Relaxed point defects in AgCu2AsS4 (I-42m)

Each is one defect in a periodic cell, named by the atoms that it adds and removes. Nearby atoms may have rearranged, and its site needn't be the most stable one. Unless it was free, the lattice is the bulk crystal's, which may come from another functional.

One Ag vacancy (Ag5As6Cu12S24, charge -1), loosely relaxed in r2SCAN:
47
Lattice="2.7665 -8.2995 -5.0821 2.7665 8.2995 -5.0821 8.2995 -2.7665 5.0821" pbc="T T T"
Cu 5.585 -2.746 -7.693
S 6.797 -4.273 -6.464
S 4.284 -1.26 -6.475
S 9.812 -1.249 -6.461
S 6.786 1.23 -6.48
S 4.295 4.267 -6.453
As 5.502 -5.545 -5.129
Ag 8.306 -2.76 -5.094
As 5.52 0.003 -5.107
As 11.083 -0.018 -5.06
Ag 8.282 2.749 -5.104
As 5.515 5.554 -5.063
S 12.378 -1.304 -3.85
S 4.223 6.848 -3.864
S 6.768 -6.76 -3.731
S 4.283 -4.283 -3.74
S 9.822 -4.289 -3.731
S 6.782 -1.237 -3.736
S 4.269 1.241 -3.721
S 9.819 1.27 -3.717
S 6.805 4.287 -3.721
Cu 5.534 -8.349 -2.608
Cu 2.734 -5.558 -2.596
Cu 8.304 -5.551 -2.553
Cu 5.542 -2.778 -2.554
Cu 11.111 -2.741 -2.604
Cu 5.546 2.755 -2.554
Cu 2.727 0.034 -2.5
Cu 8.312 -0.008 -2.546
Cu 11.029 2.77 -2.469
Cu 8.313 5.47 -2.468
S 9.56 -7.063 -1.356
S 7.056 -4.021 -1.371
S 4.025 -1.526 -1.361
S 9.575 -1.535 -1.37
S 7.041 1.495 -1.352
S 1.446 1.431 -1.233
S 9.637 4.078 -1.207
Ag 11.052 -5.515 -0.013
As 8.3 -2.764 0.014
Ag 5.52 -0.015 0.024
Ag 11.055 0.019 -0.008
As 8.322 2.784 -0.023
S 9.538 -4.017 1.382
S 7.054 -1.533 1.394
S 9.536 1.518 1.378
Cu 8.357 -0.041 2.59

One As vacancy (Ag6As5Cu12S24, charge -5), relaxed in r2SCAN:
47
Lattice="2.7665 -8.2995 -5.0821 2.7665 8.2995 -5.0821 8.2995 -2.7665 5.0821" pbc="T T T"
Ag 5.511 0.028 -10.123
Cu 5.593 2.679 -7.577
Cu 5.536 -2.681 -7.485
S 6.83 -4.309 -6.513
S 4.266 4.273 -6.453
S 4.348 -1.165 -6.401
S 9.737 -1.228 -6.425
S 6.71 1.153 -6.438
Ag 2.951 -2.739 -5.242
Ag 8.167 2.578 -5.199
As 5.496 -5.454 -5.083
As 11.038 0.039 -5.06
Ag 8.078 -2.672 -5.036
Ag 2.859 2.715 -4.917
S 6.849 -6.748 -3.811
S 9.791 -4.198 -3.817
S 4.342 1.102 -3.831
S 6.716 -1.263 -3.655
S 12.303 -1.222 -3.656
S 6.772 4.291 -3.732
S 4.233 -4.21 -3.622
S 9.773 1.224 -3.641
S 4.309 6.846 -3.646
Cu 5.426 2.676 -2.783
Cu 2.824 0.027 -2.653
Cu 8.335 -5.478 -2.597
Cu 11.184 -2.865 -2.553
Cu 5.531 -8.139 -2.528
Cu 5.687 -2.822 -2.483
Cu 8.227 -0.162 -2.479
Cu 8.232 5.556 -2.504
S 6.99 1.509 -1.561
S 9.586 -6.949 -1.361
S 4.03 -1.541 -1.396
S 9.684 -1.541 -1.356
S 1.518 1.47 -1.365
S 9.542 4.024 -1.327
S 7.014 -4.168 -1.23
Ag 5.616 -0.024 -0.084
As 2.736 -2.718 0.002
As 8.307 -2.746 -0.018
As 8.243 2.698 -0.016
S 9.544 -4.022 1.343
S 9.605 1.561 1.401
S 6.995 -1.464 1.452
Cu 8.304 -5.525 2.55
Cu 8.322 0.028 2.566

One As vacancy (Ag6As5Cu12S24, charge -3, atomic moments summing to 1.6 μB), relaxed in r2SCAN:
47
Lattice="2.7665 -8.2995 -5.0821 2.7665 8.2995 -5.0821 8.2995 -2.7665 5.0821" pbc="T T T"
Ag 5.496 0.002 -10.08
Cu 5.412 -2.717 -7.557
Cu 8.191 0.052 -7.55
S 9.791 -1.256 -6.497
S 6.77 -4.262 -6.441
S 4.374 -1.162 -6.399
S 6.696 1.199 -6.407
S 4.275 4.262 -6.442
Ag 2.889 -2.659 -5.244
Ag 8.186 2.675 -5.225
As 5.525 -5.518 -5.085
As 11.051 -0.013 -5.072
As 5.512 5.557 -5.07
Ag 8.164 -2.598 -5.003
Ag 2.888 2.638 -4.971
S 9.776 -4.237 -3.781
S 6.78 -6.807 -3.746
S 4.292 -4.25 -3.726
S 6.693 -1.161 -3.695
S 4.37 1.179 -3.724
S 9.789 1.248 -3.728
S 6.754 4.264 -3.722
S 12.317 -1.212 -3.629
S 4.247 6.763 -3.635
Cu 8.314 -5.543 -2.565
Cu 5.669 -2.75 -2.565
Cu 8.283 -0.127 -2.59
Cu 2.846 0.061 -2.588
Cu 5.439 2.703 -2.562
Cu 8.283 5.516 -2.57
Cu 2.873 -5.553 -2.475
Cu 11.175 -2.846 -2.514
S 7.082 1.519 -1.451
S 4.035 -1.559 -1.419
S 9.609 -1.554 -1.357
S 9.575 4.015 -1.351
S 9.578 -7 -1.322
S 7.03 -4.084 -1.311
S 1.485 1.489 -1.335
Ag 5.539 0.009 -0.09
As 8.321 -2.769 -0.008
As 8.272 2.757 -0.015
S 9.579 1.482 1.296
S 9.574 -4.009 1.369
S 7.04 -1.494 1.358
Cu 8.332 -5.558 2.519
Cu 8.287 0.032 2.552

One As vacancy (Ag6As5Cu12S24, charge -1, atomic moments summing to 1.6 μB), relaxed in r2SCAN:
47
Lattice="2.7665 -8.2995 -5.0821 2.7665 8.2995 -5.0821 8.2995 -2.7665 5.0821" pbc="T T T"
Ag 5.526 0.014 -10.084
Cu 5.436 -2.741 -7.59
Cu 8.187 0.08 -7.551
S 4.372 -1.178 -6.475
S 9.793 -1.229 -6.481
S 4.28 4.234 -6.459
S 6.803 -4.256 -6.42
S 6.614 1.114 -6.409
Ag 2.899 -2.619 -5.15
Ag 8.153 2.614 -5.247
As 5.538 -5.529 -5.088
As 5.513 5.526 -5.081
Ag 8.181 -2.574 -4.985
Ag 2.916 2.635 -4.966
S 9.77 -4.234 -3.762
S 9.77 1.26 -3.751
S 6.768 4.239 -3.756
S 6.787 -6.802 -3.746
S 4.306 -4.261 -3.736
S 12.299 -1.198 -3.666
S 6.671 -1.139 -3.693
S 4.406 1.144 -3.721
S 4.282 6.756 -3.652
Cu 8.309 -5.534 -2.559
Cu 5.664 -2.717 -2.556
Cu 8.266 -0.125 -2.581
Cu 2.873 0.08 -2.559
Cu 5.431 2.692 -2.556
Cu 8.252 5.512 -2.56
Cu 2.891 -5.59 -2.498
Cu 11.15 -2.841 -2.523
S 4.017 -1.566 -1.409
S 1.496 1.494 -1.35
S 7.1 1.544 -1.409
S 9.587 -6.992 -1.321
S 7.016 -4.075 -1.32
S 9.6 -1.538 -1.342
S 9.588 4.034 -1.346
Ag 5.532 0.005 -0.091
As 8.289 -8.282 -0.001
As 8.292 -2.763 0.004
As 8.305 2.787 -0.011
S 9.579 1.477 1.313
S 9.558 -3.992 1.368
S 7.02 -1.5 1.362
Cu 8.327 -5.563 2.518
Cu 8.278 0.021 2.557

One As vacancy (Ag6As5Cu12S24, charge -4, atomic moments summing to 0.8 μB), relaxed in r2SCAN:
47
Lattice="2.7665 -8.2995 -5.0821 2.7665 8.2995 -5.0821 8.2995 -2.7665 5.0821" pbc="T T T"
Ag 5.51 0.002 -10.086
Cu 5.431 -2.719 -7.583
Cu 8.236 0.12 -7.568
Cu 5.629 2.668 -7.541
S 9.756 -1.249 -6.469
S 4.292 4.259 -6.5
S 6.796 -4.229 -6.44
S 4.34 -1.179 -6.433
S 6.678 1.128 -6.382
Ag 2.935 -2.701 -5.239
Ag 8.17 2.614 -5.248
As 5.532 -5.498 -5.095
As 11.051 0.004 -5.073
As 5.499 5.544 -5.073
Ag 8.116 -2.563 -4.968
Ag 2.952 2.645 -5.023
S 6.82 -6.785 -3.78
S 9.777 -4.198 -3.802
S 4.302 -4.284 -3.703
S 6.643 -1.155 -3.667
S 4.35 1.18 -3.683
S 9.765 1.22 -3.692
S 6.769 4.259 -3.74
S 12.317 -1.222 -3.645
S 4.287 6.792 -3.636
Cu 8.326 -5.519 -2.582
Cu 2.84 0.034 -2.559
Cu 5.427 2.728 -2.568
Cu 8.246 5.549 -2.559
Cu 5.67 -2.777 -2.547
Cu 11.158 -2.826 -2.525
Cu 8.215 -0.124 -2.537
S 9.608 -6.953 -1.352
S 4.042 -1.586 -1.401
S 7.063 1.543 -1.443
S 9.566 4.028 -1.357
S 7.031 -4.117 -1.275
S 9.609 -1.531 -1.348
S 1.486 1.497 -1.348
Ag 5.563 -0.023 -0.088
As 8.331 -2.779 -0.006
As 8.273 2.769 -0.01
S 9.606 1.48 1.269
S 9.577 -4.02 1.376
S 7.037 -1.498 1.381
Cu 8.3 -5.555 2.509
Cu 8.294 0.05 2.535

One As vacancy (Ag6As5Cu12S24, charge -2, atomic moments summing to 2.4 μB), relaxed in r2SCAN:
47
Lattice="2.7665 -8.2995 -5.0821 2.7665 8.2995 -5.0821 8.2995 -2.7665 5.0821" pbc="T T T"
Ag 5.517 0.001 -10.076
Cu 5.425 -2.73 -7.588
Cu 8.175 0.071 -7.547
S 9.81 -1.222 -6.498
S 4.291 4.245 -6.463
S 6.788 -4.261 -6.416
S 4.396 -1.16 -6.442
S 6.614 1.115 -6.396
Ag 2.905 -2.63 -5.172
Ag 8.135 2.629 -5.232
As 5.533 -5.524 -5.085
As 5.517 5.536 -5.084
Ag 8.197 -2.569 -5.002
Ag 2.901 2.657 -4.971
S 9.775 -4.22 -3.769
S 6.784 -6.8 -3.745
S 4.303 -4.261 -3.727
S 6.698 -1.178 -3.686
S 12.299 -1.199 -3.661
S 4.361 1.18 -3.711
S 9.776 1.257 -3.748
S 6.761 4.248 -3.736
S 4.279 6.754 -3.649
Cu 8.312 -5.529 -2.569
Cu 5.664 -2.746 -2.55
Cu 8.278 -0.123 -2.584
Cu 2.834 0.069 -2.577
Cu 5.438 2.703 -2.555
Cu 8.272 5.513 -2.565
Cu 2.888 -5.602 -2.502
Cu 11.177 -2.85 -2.522
S 4.022 -1.56 -1.419
S 7.096 1.532 -1.426
S 9.59 -6.987 -1.329
S 7.021 -4.087 -1.303
S 9.598 -1.545 -1.339
S 1.484 1.497 -1.334
S 9.585 4.029 -1.347
Ag 5.536 0.005 -0.097
As 8.29 -8.283 -0.001
As 8.306 -2.768 -0.004
As 8.288 2.779 -0.013
S 9.577 1.485 1.308
S 9.555 -4.005 1.37
S 7.031 -1.5 1.354
Cu 8.324 -5.565 2.522
Cu 8.284 0.022 2.546

One interstitial S atom (Ag6As6Cu12S25, charge -2), relaxed in r2SCAN:
49
Lattice="2.7665 -8.2995 -5.0821 2.7665 8.2995 -5.0821 8.2995 -2.7665 5.0821" pbc="T T T"
Cu 5.672 -2.874 -7.509
S 4.408 -1.275 -6.506
S 6.926 -4.4 -6.354
S 6.838 1.304 -6.355
S 4.256 4.294 -6.426
S 9.818 -1.222 -6.33
As 5.525 -0.003 -5.07
As 5.51 -5.46 -4.984
Ag 8.489 -2.964 -5.011
As 5.504 5.507 -5.03
S 6.776 -1.395 -3.88
S 4.04 1.138 -3.863
S 4.229 -4.097 -3.769
S 12.572 -1.108 -3.794
S 9.944 1.333 -3.825
S 6.67 4.217 -3.599
S 4.345 6.777 -3.595
S 10.064 -4.187 -3.549
S 6.699 -6.439 -3.34
Cu 8.56 -0.253 -2.98
Cu 11.437 -2.641 -2.656
Cu 5.34 2.555 -2.693
Cu 5.601 -8.27 -2.473
Cu 2.893 -5.422 -2.451
Cu 5.519 -2.685 -2.478
Cu 2.577 -0.018 -2.463
Cu 8.426 -5.219 -2.42
Cu 8.136 5.329 -2.271
S 7.179 1.388 -2.128
S 9.756 -1.567 -1.648
S 9.592 -6.952 -1.432
S 3.937 -1.518 -1.313
S 1.511 1.572 -1.284
S 7.047 -3.82 -1.237
S 9.595 3.981 -1.17
S 6.98 0.09 -0.541
Ag 10.885 0.044 -0.183
As 8.439 -8.219 -0.039
Ag 5.551 -5.35 0.041
Ag 10.993 -5.322 -0.044
Ag 0.129 -0.089 0.021
As 8.222 -2.381 0.073
As 8.236 2.589 0.081
Ag 4.753 -0.01 0.482
S 9.453 -3.932 1.298
S 9.711 1.478 1.483
S 6.96 -1.696 1.808
Cu 8.291 -0.001 2.506
Cu 8.299 -5.45 2.589

One interstitial S atom (Ag6As6Cu12S25, charge -1, atomic moments summing to 0.8 μB), loosely relaxed in r2SCAN:
49
Lattice="2.7665 -8.2995 -5.0821 2.7665 8.2995 -5.0821 8.2995 -2.7665 5.0821" pbc="T T T"
Cu 5.647 -2.865 -7.531
S 4.382 -1.278 -6.491
S 6.898 -4.359 -6.361
S 9.8 -1.219 -6.359
S 6.819 1.298 -6.407
S 4.24 4.264 -6.433
As 5.523 0.013 -5.093
As 5.506 -5.458 -4.997
Ag 8.392 -2.864 -4.999
As 5.476 5.487 -5.048
S 4.244 -4.096 -3.778
S 6.779 -1.285 -3.81
S 12.509 -1.122 -3.789
S 4.122 1.157 -3.795
S 9.941 1.349 -3.838
S 10.003 -4.172 -3.613
S 6.681 4.217 -3.638
S 4.312 6.766 -3.637
S 6.694 -6.443 -3.373
Cu 8.571 -0.183 -2.911
Cu 11.383 -2.67 -2.636
Cu 5.389 2.58 -2.605
Cu 5.576 -8.285 -2.528
Cu 2.873 -5.418 -2.505
Cu 5.547 -2.688 -2.501
Cu 2.641 -0.052 -2.462
Cu 8.432 -5.245 -2.418
Cu 8.12 5.363 -2.313
S 7.21 1.431 -1.925
S 9.733 -1.572 -1.596
S 9.597 -6.971 -1.444
S 7.047 -3.845 -1.253
S 3.951 -1.561 -1.303
S 1.543 1.558 -1.312
S 9.61 4.014 -1.228
S 6.983 0.017 -0.441
As 8.416 -8.22 -0.059
Ag 11.002 -5.371 -0.056
Ag 10.935 -0.013 -0.117
Ag 5.521 -5.391 0.002
Ag 0.116 -0.032 0.031
As 8.304 2.69 0.049
As 8.24 -2.457 0.068
Ag 4.731 -0.059 0.509
S 9.509 -3.948 1.287
S 9.68 1.484 1.446
S 7.015 -1.73 1.802
Cu 8.319 -0.01 2.53
Cu 8.33 -5.455 2.563

One interstitial Ag atom (Ag7As6Cu12S24, charge +1), relaxed in r2SCAN:
49
Lattice="2.7665 -8.2995 -5.0821 2.7665 8.2995 -5.0821 8.2995 -2.7665 5.0821" pbc="T T T"
Cu 5.565 -2.729 -7.571
Cu 8.286 -0.053 -7.61
S 9.855 -1.245 -6.474
S 6.842 -4.225 -6.398
S 4.313 -1.215 -6.427
S 6.81 1.257 -6.429
S 4.208 4.158 -6.435
Ag 2.833 -8.244 -5.061
As 5.51 -5.395 -5.067
Ag 8.299 -2.649 -5.062
As 5.551 0.031 -5.051
As 5.471 5.401 -5.103
Ag 2.729 2.725 -4.991
S 9.916 -4.158 -3.77
S 4.246 -4.186 -3.733
S 6.821 -1.179 -3.666
S 12.36 -1.215 -3.737
S 4.317 1.266 -3.675
S 9.845 1.274 -3.741
S 6.78 4.249 -3.721
S 4.295 6.756 -3.734
S 6.709 -6.543 -3.513
Cu 5.721 -2.836 -2.59
Cu 2.801 -5.525 -2.548
Cu 8.561 -5.463 -2.519
Cu 11.145 -2.7 -2.514
Cu 2.807 -0.018 -2.523
Cu 8.361 0.035 -2.51
Cu 5.531 2.78 -2.489
Cu 8.268 5.488 -2.549
S 3.974 -1.778 -1.504
S 9.662 -7.084 -1.353
S 1.594 1.527 -1.351
S 7.147 1.61 -1.372
S 9.677 4.096 -1.392
S 7.143 -4.06 -1.342
S 9.589 -1.495 -1.345
As 8.323 -8.286 -0.005
Ag 5.544 -5.518 -0.015
Ag 11.05 -5.454 -0.04
As 8.355 -2.766 0.001
Ag 4.071 -0.037 0.03
As 8.422 2.888 -0.041
Ag 6.482 0.757 0.857
S 9.59 -4.013 1.368
S 7.095 -1.607 1.402
S 9.608 1.598 1.384
Cu 8.354 -5.559 2.532
Cu 8.46 -0.038 2.488

One interstitial Cu atom (Ag6As6Cu13S24, charge +1), relaxed in r2SCAN:
49
Lattice="2.7665 -8.2995 -5.0821 2.7665 8.2995 -5.0821 8.2995 -2.7665 5.0821" pbc="T T T"
Cu 5.569 -2.712 -7.576
S 6.815 -4.221 -6.395
S 4.301 -1.224 -6.412
S 9.815 -1.225 -6.45
S 6.788 1.272 -6.415
S 4.209 4.214 -6.44
As 5.52 -5.455 -5.072
Ag 8.281 -2.67 -5.052
As 5.456 5.468 -5.102
As 5.539 0.03 -5.043
Ag 2.75 2.721 -5.021
S 9.876 -4.174 -3.754
S 12.37 -1.21 -3.755
S 4.265 -4.23 -3.719
S 6.798 -1.196 -3.657
S 4.28 1.239 -3.659
S 9.839 1.265 -3.734
S 6.76 4.273 -3.736
S 4.289 6.801 -3.722
S 6.745 -6.578 -3.575
Cu 11.177 -2.727 -2.563
Cu 5.523 -8.281 -2.538
Cu 2.779 -5.517 -2.533
Cu 8.463 -5.461 -2.549
Cu 5.622 -2.804 -2.544
Cu 2.76 -0.011 -2.477
Cu 8.37 0 -2.476
Cu 5.461 2.805 -2.536
S 9.598 -7.048 -1.396
S 7.1 -4.05 -1.356
S 3.986 -1.647 -1.405
S 9.624 -1.543 -1.364
S 1.547 1.574 -1.387
S 7.128 1.653 -1.406
S 9.627 4.128 -1.41
As 8.331 -8.27 -0.018
Ag 5.543 -5.524 0.003
Ag 11.083 -5.539 -0.05
As 8.397 -2.848 -0.025
Ag 0.075 0.059 -0.022
Cu 7.154 0.05 -0.008
As 8.392 2.924 -0.022
Ag 4.663 -0.324 0.488
S 9.623 1.634 1.335
S 9.617 -4.055 1.368
S 7.151 -1.566 1.391
Cu 8.394 0.088 2.44
Cu 8.317 -5.53 2.534
Cu 5.456 -2.735 2.499

One interstitial As atom (Ag6As7Cu12S24, charge +3), loosely relaxed in r2SCAN:
49
Lattice="2.7665 -8.2995 -5.0821 2.7665 8.2995 -5.0821 8.2995 -2.7665 5.0821" pbc="T T T"
Cu 5.656 -2.728 -7.567
Cu 8.224 -0.099 -7.554
S 9.878 -1.24 -6.51
S 6.895 -4.271 -6.434
S 4.339 -1.248 -6.424
S 6.797 1.256 -6.41
S 4.234 4.152 -6.439
As 5.443 -5.32 -5.125
Ag 8.321 -2.659 -5.126
As 5.498 5.365 -5.089
As 5.563 0.008 -5.045
Ag 2.781 2.653 -5.014
S 9.916 -4.174 -3.791
S 12.387 -1.239 -3.76
S 9.849 1.266 -3.752
S 4.306 6.779 -3.801
S 4.208 -4.158 -3.723
S 6.846 -1.22 -3.697
S 6.808 4.221 -3.668
S 4.338 1.223 -3.65
S 6.535 -6.48 -3.526
Cu 8.481 -5.519 -2.668
Cu 2.8 -5.537 -2.551
Cu 5.694 -2.812 -2.576
Cu 11.2 -2.749 -2.553
Cu 8.365 0.02 -2.557
Cu 2.818 -0.014 -2.457
Cu 5.635 2.664 -2.456
S 9.695 4.037 -1.457
S 7.15 -4.085 -1.398
S 4.023 -1.736 -1.434
S 9.65 -1.518 -1.412
S 1.544 1.596 -1.419
S 9.615 -7.04 -1.306
S 7.175 1.449 -1.258
As 8.447 -2.829 -0.12
Ag 0.06 0.067 -0.055
As 8.32 -8.31 0.008
Ag 5.546 -5.503 -0.027
Ag 11.056 -5.43 -0.016
As 8.488 2.916 -0.015
Ag 4.11 -0.04 0.162
As 6.49 0.689 0.883
S 7.118 -1.606 1.304
S 9.592 -3.98 1.387
S 9.716 1.625 1.35
Cu 8.404 0.062 2.355
Cu 8.419 -5.595 2.48
Cu 5.561 -2.788 2.52

One interstitial As atom (Ag6As7Cu12S24, charge +2, atomic moments summing to 0.7 μB), loosely relaxed in r2SCAN:
49
Lattice="2.7665 -8.2995 -5.0821 2.7665 8.2995 -5.0821 8.2995 -2.7665 5.0821" pbc="T T T"
Cu 8.254 -0.087 -7.562
Cu 5.67 -2.719 -7.528
S 9.88 -1.241 -6.492
S 6.891 -4.273 -6.402
S 4.347 -1.234 -6.433
S 6.809 1.255 -6.398
S 4.222 4.135 -6.425
As 5.427 -5.331 -5.102
Ag 8.328 -2.661 -5.104
As 5.49 5.366 -5.088
As 5.565 0.006 -5.033
Ag 2.781 2.627 -5
S 9.951 -4.173 -3.801
S 12.391 -1.237 -3.763
S 4.318 6.768 -3.772
S 4.172 -4.131 -3.748
S 6.825 -1.245 -3.679
S 9.836 1.262 -3.734
S 6.808 4.228 -3.662
S 4.337 1.214 -3.628
S 6.486 -6.45 -3.482
Cu 8.472 -5.542 -2.764
Cu 8.352 -0.002 -2.55
Cu 2.806 -5.534 -2.547
Cu 5.672 -2.845 -2.543
Cu 11.199 -2.733 -2.55
Cu 2.767 0.003 -2.458
Cu 5.625 2.675 -2.445
S 3.965 -1.76 -1.458
S 9.582 -7.051 -1.354
S 7.172 -4.102 -1.412
S 9.641 -1.529 -1.397
S 1.525 1.626 -1.427
S 9.72 4.076 -1.442
S 7.195 1.473 -1.265
Ag 11.04 -5.453 -0.095
As 8.435 -2.843 -0.094
As 8.328 -8.294 0.008
Ag 5.556 -5.482 -0.026
Ag 0.121 0.075 -0.028
As 8.537 2.919 -0.013
Ag 4.096 -0.032 0.133
As 6.46 0.69 0.791
S 7.187 -1.636 1.343
S 9.765 1.641 1.336
S 9.62 -4.029 1.354
Cu 8.391 0.111 2.321
Cu 8.407 -5.597 2.499
Cu 5.568 -2.779 2.52

S in place of one Ag atom (Ag5As6Cu12S25, charge +1), loosely relaxed in r2SCAN:
48
Lattice="2.7665 -8.2995 -5.0821 2.7665 8.2995 -5.0821 8.2995 -2.7665 5.0821" pbc="T T T"
Cu 5.549 -2.738 -7.689
Cu 5.497 2.754 -7.658
S 6.829 -4.249 -6.486
S 4.263 -1.245 -6.495
S 9.842 -1.249 -6.511
S 6.755 1.237 -6.477
S 4.256 4.25 -6.47
S 3.28 -7.81 -5.14
Ag 2.777 -2.696 -5.089
Ag 8.349 -2.712 -5.106
As 5.507 -0.006 -5.115
Ag 8.276 2.722 -5.11
As 5.543 5.448 -5.105
As 5.631 -5.397 -5.007
S 6.762 -1.26 -3.765
S 12.248 -1.204 -3.758
S 4.341 6.745 -3.757
S 6.793 -6.738 -3.684
S 9.785 -4.301 -3.744
S 4.279 -4.234 -3.705
S 4.261 1.251 -3.725
S 9.776 1.27 -3.701
S 6.81 4.235 -3.712
Cu 5.538 -8.304 -2.554
Cu 11.05 -2.749 -2.602
Cu 2.768 -0.091 -2.63
Cu 8.267 -0.02 -2.569
Cu 8.321 -5.52 -2.497
Cu 5.538 -2.73 -2.512
Cu 5.569 2.727 -2.534
Cu 10.993 2.755 -2.478
Cu 8.303 5.4 -2.455
S 7.024 -4.022 -1.353
S 9.538 -1.528 -1.382
S 1.524 1.504 -1.397
S 9.574 -7.031 -1.329
S 4.01 -1.523 -1.33
S 6.983 1.411 -1.332
S 9.553 3.966 -1.198
As 8.242 -8.261 -0.025
As 8.284 -2.781 -0.005
Ag 11.022 -0.02 -0.002
As 8.24 2.707 -0.006
Ag 5.487 -0.05 0.077
S 9.494 -4.058 1.369
S 7.011 -1.599 1.39
S 9.524 1.484 1.391
Cu 8.204 -0.031 2.485

S in place of one Cu atom (Ag6As6Cu11S25, charge +1), loosely relaxed in r2SCAN:
48
Lattice="2.7665 -8.2995 -5.0821 2.7665 8.2995 -5.0821 8.2995 -2.7665 5.0821" pbc="T T T"
Cu 5.66 -2.791 -7.635
Cu 8.24 0.057 -7.614
S 3.957 4.056 -6.911
S 9.767 -1.291 -6.591
S 6.892 -4.321 -6.478
S 4.4 -1.293 -6.444
S 6.852 1.231 -6.334
Ag 2.815 -8.252 -5.062
As 5.574 -5.409 -5.055
Ag 8.3 -2.739 -5.116
As 5.622 -0.023 -5.035
Ag 2.885 2.747 -5.039
Ag 8.203 2.865 -5.026
As 5.568 5.46 -4.997
S 9.802 -4.319 -3.753
S 4.511 -4.023 -3.768
S 11.958 -1.529 -3.793
S 9.671 1.179 -3.848
S 6.764 -6.724 -3.704
S 6.847 -1.278 -3.678
S 4.327 1.204 -3.678
S 4.334 6.817 -3.712
S 6.87 4.338 -3.564
S 2.079 -5.45 -3.136
Cu 5.612 2.703 -2.562
Cu 8.296 -5.516 -2.531
Cu 8.337 -0.068 -2.494
Cu 5.619 -2.662 -2.357
Cu 2.785 -0.026 -2.429
Cu 10.993 -3.005 -2.324
S 9.564 -7.033 -1.372
S 7.122 1.47 -1.352
S 7.078 -4.033 -1.291
S 9.591 -1.551 -1.275
S 1.542 1.567 -1.301
S 9.628 4.013 -1.327
S 4.053 -1.497 -1.213
As 8.158 -8.288 -0.172
Ag 11.066 -5.465 -0.02
As 8.34 2.735 0.009
As 8.312 -2.763 0.062
Ag 5.557 0.087 0.083
S 9.563 -4.004 1.43
S 7.113 -1.451 1.389
S 9.647 1.532 1.365
Cu 8.069 -5.518 2.298
Cu 5.682 -2.744 2.578
Cu 8.381 0.058 2.572

Ag in place of one S atom (Ag7As6Cu12S23, charge +1), relaxed in r2SCAN:
48
Lattice="2.7665 -8.2995 -5.0821 2.7665 8.2995 -5.0821 8.2995 -2.7665 5.0821" pbc="T T T"
Cu 5.513 -2.732 -7.598
Ag 7.097 1.562 -6.94
S 6.73 -4.349 -6.45
S 9.811 -1.416 -6.405
S 4.287 -1.261 -6.37
S 4.123 4.27 -6.396
As 5.641 0.127 -5.21
As 5.474 -5.602 -5.131
As 11.018 -0.032 -5.128
As 5.493 5.49 -5.128
Ag 2.799 -2.843 -4.997
Ag 8.175 -2.832 -5.034
S 6.735 -1.228 -3.778
S 4.279 1.2 -3.773
S 9.823 -4.247 -3.719
S 12.273 -1.259 -3.737
S 9.724 1.167 -3.734
S 6.699 4.197 -3.74
S 4.278 6.758 -3.725
S 6.747 -6.716 -3.579
S 4.323 -4.344 -3.6
Cu 5.966 -8.632 -2.91
Cu 2.426 -5.119 -2.9
Cu 2.758 -0.068 -2.64
Cu 10.959 2.721 -2.599
Cu 8.268 5.409 -2.598
Cu 8.399 -5.507 -2.497
Cu 11.103 -2.78 -2.468
Cu 5.534 -2.696 -2.543
Cu 8.202 -0.041 -2.53
Cu 5.487 2.675 -2.54
S 9.559 -7.085 -1.359
S 7.052 -3.986 -1.413
S 3.984 -1.536 -1.38
S 9.537 -1.522 -1.361
S 1.482 1.414 -1.398
S 6.969 1.449 -1.323
S 9.513 3.953 -1.339
As 8.29 -2.756 -0.014
As 8.238 2.726 0.022
Ag 11.012 5.483 -0.011
Ag 10.974 -0.065 0.098
Ag 5.386 -0.002 0.091
Ag 5.767 -5.31 0.237
S 9.487 -4.065 1.335
S 7.01 -1.552 1.357
S 9.518 1.529 1.401
Cu 8.3 -0.054 2.525

Ag in place of one S atom (Ag7As6Cu12S23, charge -1), loosely relaxed in r2SCAN:
48
Lattice="2.7665 -8.2995 -5.0821 2.7665 8.2995 -5.0821 8.2995 -2.7665 5.0821" pbc="T T T"
S 6.763 -0.784 -8.216
Cu 5.54 -2.508 -7.375
Ag 6.81 1.448 -7.016
S 6.731 -4.241 -6.53
S 9.844 -1.393 -6.529
S 4.14 4.156 -6.438
S 4.085 -1.236 -6.136
As 5.587 -5.635 -5.173
As 10.993 -0.052 -5.182
Ag 8.215 -2.774 -5.096
As 5.523 0.153 -5.062
As 5.292 5.577 -5.032
Ag 2.68 2.754 -4.907
Ag 2.839 -3.039 -4.849
S 7.082 -6.743 -3.877
S 6.71 4.171 -3.86
S 9.851 -4.199 -3.771
S 12.22 -1.283 -3.805
S 9.652 1.168 -3.832
S 6.702 -1.281 -3.744
S 4.196 1.2 -3.591
S 4.397 -4.57 -3.441
Cu 2.357 -5.125 -3.027
Cu 6.065 -8.404 -2.92
Cu 8.271 5.381 -2.694
Cu 5.503 -2.816 -2.567
Cu 2.706 -0.189 -2.561
Cu 10.962 2.601 -2.61
Cu 8.465 -5.52 -2.516
Cu 8.189 -0.058 -2.538
Cu 5.506 2.739 -2.545
Cu 11.075 -2.763 -2.448
S 7.119 -4.021 -1.452
S 9.617 -7.112 -1.377
S 3.952 -1.689 -1.401
S 1.515 1.402 -1.405
S 7.014 1.493 -1.365
S 9.551 3.956 -1.4
S 9.555 -1.484 -1.318
Ag 5.529 -0.235 -0.126
Ag 11.019 5.425 -0.065
As 8.338 -2.811 -0.014
As 8.298 2.758 0.008
Ag 5.661 -5.38 0.05
S 7.083 -1.576 1.345
S 9.481 -4.137 1.363
S 9.593 1.67 1.486
Cu 8.413 -0.033 2.463
